Relaxed structures: In0.125Ga0.875As/In0.6875Al0.3125P on In0.6875Al0.3125P(001)

Each layer is strained to the substrate's lattice, and an alloy is one quasirandom cell.

A superlattice of the two layers (Al6As24Ga20In22P24), relaxed in r2SCAN:
96
Lattice="8.136 0 0 0 8.136 0 0 0 34.2169" pbc="T T T"
Ga 0.028 4.086 0.695
Ga 4.043 4.082 0.748
In 0.029 8.125 0.741
Ga 4.036 8.12 0.772
As 6.116 4.161 2.065
As 2.024 4.066 2.17
As 6.014 8.039 2.167
As 2.118 0.004 2.273
Ga 2.048 2.056 3.61
In 6.095 2.058 3.583
Ga 2.046 6.08 3.601
Ga 6.089 6.076 3.585
As 4.071 6.084 4.998
As 8.133 6.098 4.978
As 0.088 2.033 5.06
As 3.986 2.043 5.078
Ga 0.016 4.083 6.401
Ga 4.056 4.081 6.403
Ga 0.015 8.118 6.405
Ga 4.055 8.117 6.41
As 6.106 0 7.79
As 2.047 4.081 7.781
As 6.092 4.068 7.758
As 2.032 8.123 7.812
Ga 2.047 2.055 9.169
Ga 6.089 2.054 9.166
Ga 2.045 6.083 9.167
Ga 6.089 6.082 9.162
As 0 2.138 10.523
As 0.009 6.005 10.5
As 4.068 2.038 10.585
As 4.055 6.099 10.56
Ga 0.017 4.087 12.002
Ga 4.055 4.085 11.97
In 0.018 8.127 11.971
Ga 4.051 8.121 11.957
As 6.084 4.156 13.347
As 2.059 4.07 13.421
As 6.001 8.049 13.386
As 2.135 0.003 13.46
Ga 2.083 2.032 14.834
Ga 2.075 6.107 14.832
Ga 6.059 6.105 14.829
In 6.061 2.037 14.851
As 8.135 6.117 16.146
As 0.108 2.021 16.237
As 4.066 6.184 16.278
As 3.965 1.945 16.37
In 0.028 4.092 17.77
In 4.044 4.087 17.809
In 0.024 8.113 17.821
Al 4.044 8.115 17.811
P 5.988 0.008 19.178
P 6.114 4.055 19.231
P 2.152 8.111 19.24
P 2.025 4.085 19.298
In 6.066 2.031 20.733
In 6.067 6.1 20.689
In 2.071 2.029 20.75
In 2.074 6.102 20.787
P 8.13 2.023 22.193
P 8.104 6.112 22.166
P 4.075 2.137 22.309
P 4.109 5.996 22.283
Al 4.092 4.083 23.68
In 8.107 4.084 23.676
In 4.096 8.12 23.666
In 8.105 8.121 23.67
P 2.143 4.172 25.039
P 5.986 4.067 25.137
P 2.033 8.033 25.1
P 6.1 0.002 25.2
In 2.07 2.04 26.436
Al 6.069 2.034 26.44
Al 2.066 6.1 26.432
Al 6.071 6.102 26.437
P 8.032 2.054 27.74
P -0.001 6.081 27.651
P 4.07 6.209 27.763
P 4.176 1.927 27.852
In 4.093 4.089 29.175
In 8.107 4.09 29.218
Al 4.091 8.118 29.213
In 8.111 8.115 29.183
P 2.13 0.01 30.561
P 2.053 4.056 30.633
P 6.003 8.115 30.627
P 6.077 4.087 30.705
In 2.075 2.024 32.122
In 6.059 2.023 32.145
In 2.075 6.11 32.076
In 6.057 6.113 32.182
P 0.007 2.117 33.582
P 0.036 6.024 33.556
P 4.058 2.023 33.714
P 4.023 6.111 33.689
